Relaxed crystal structures

GaSiPSe (R3m), relaxed in r2SCAN+rVV10:
{"group": "R3m", "cell": {"a": 3.618, "c": 23.72}, "sites": [["Ga", "3a", 0, 0, 0], ["Si", "3a", 0, 0, 0.1012], ["P", "3a", 0, 0, 0.8087], ["Se", "3a", 0, 0, 0.6155]]}

SiP (R3m), relaxed in r2SCAN+rVV10:
{"group": "R3m", "cell": {"a": 3.514, "c": 23.07}, "sites": [["Si", "3a", 0, 0, 0], ["Si", "3a", 0, 0, 0.1024], ["P", "3a", 0, 0, 0.8124], ["P", "3a", 0, 0, 0.6233]]}

CaYPS (R3m), relaxed in r2SCAN+rVV10:
{"group": "R3m", "cell": {"a": 4.021, "c": 19.803}, "sites": [["Ca", "3a", 0, 0, 0], ["Y", "3a", 0, 0, 0.5054], ["P", "3a", 0, 0, 0.2477], ["S", "3a", 0, 0, 0.7543]]}

Ba2PI (R3m), relaxed in r2SCAN+rVV10:
{"group": "R3m", "cell": {"a": 4.662, "c": 25.416}, "sites": [["P", "3a", 0, 0, 0], ["Ba", "3a", 0, 0, 0.4001], ["Ba", "3a", 0, 0, 0.6005], ["I", "3a", 0, 0, 0.1684]]}

BaCaPH (R3m), relaxed in r2SCAN+rVV10:
{"group": "R3m", "cell": {"a": 4.385, "c": 19.019}, "sites": [["Ba", "3a", 0, 0, 0], ["Ca", "3a", 0, 0, 0.5027], ["P", "3a", 0, 0, 0.2357], ["H", "3a", 0, 0, 0.7476]]}

BaCaPCl (R3m), relaxed in r2SCAN:
{"group": "R3m", "cell": {"a": 4.416, "c": 21.602}, "sites": [["Ba", "3a", 0, 0, 0], ["Ca", "3a", 0, 0, 0.5216], ["P", "3a", 0, 0, 0.2504], ["Cl", "3a", 0, 0, 0.7665]]}

GeSbPSe (R3m), relaxed in r2SCAN+rVV10:
{"group": "R3m", "cell": {"a": 3.802, "c": 22.924}, "sites": [["Ge", "3a", 0, 0, 0], ["Sb", "3a", 0, 0, 0.5249], ["P", "3a", 0, 0, 0.2529], ["Se", "3a", 0, 0, 0.7249]]}

SnBiPSe (R3m), relaxed in r2SCAN:
{"group": "R3m", "cell": {"a": 4.101, "c": 22.032}, "sites": [["Sn", "3a", 0, 0, 0], ["Bi", "3a", 0, 0, 0.5148], ["P", "3a", 0, 0, 0.2453], ["Se", "3a", 0, 0, 0.735]]}

PbSbPS (R3m), relaxed in r2SCAN:
{"group": "R3m", "cell": {"a": 4.022, "c": 22.269}, "sites": [["Pb", "3a", 0, 0, 0], ["Sb", "3a", 0, 0, 0.5026], ["P", "3a", 0, 0, 0.2283], ["S", "3a", 0, 0, 0.7329]]}

Si2AsP (R3m), relaxed in r2SCAN+rVV10:
{"group": "R3m", "cell": {"a": 3.588, "c": 23.277}, "sites": [["Si", "3a", 0, 0, 0], ["Si", "3a", 0, 0, 0.1012], ["P", "3a", 0, 0, 0.8097], ["As", "3a", 0, 0, 0.6191]]}

SiBCP (R3m), relaxed in r2SCAN+rVV10:
{"group": "R3m", "cell": {"a": 3.134, "c": 15.494}, "sites": [["Si", "3a", 0, 0, 0], ["B", "3a", 0, 0, 0.1304], ["P", "3a", 0, 0, 0.5052], ["C", "3a", 0, 0, 0.6245]]}
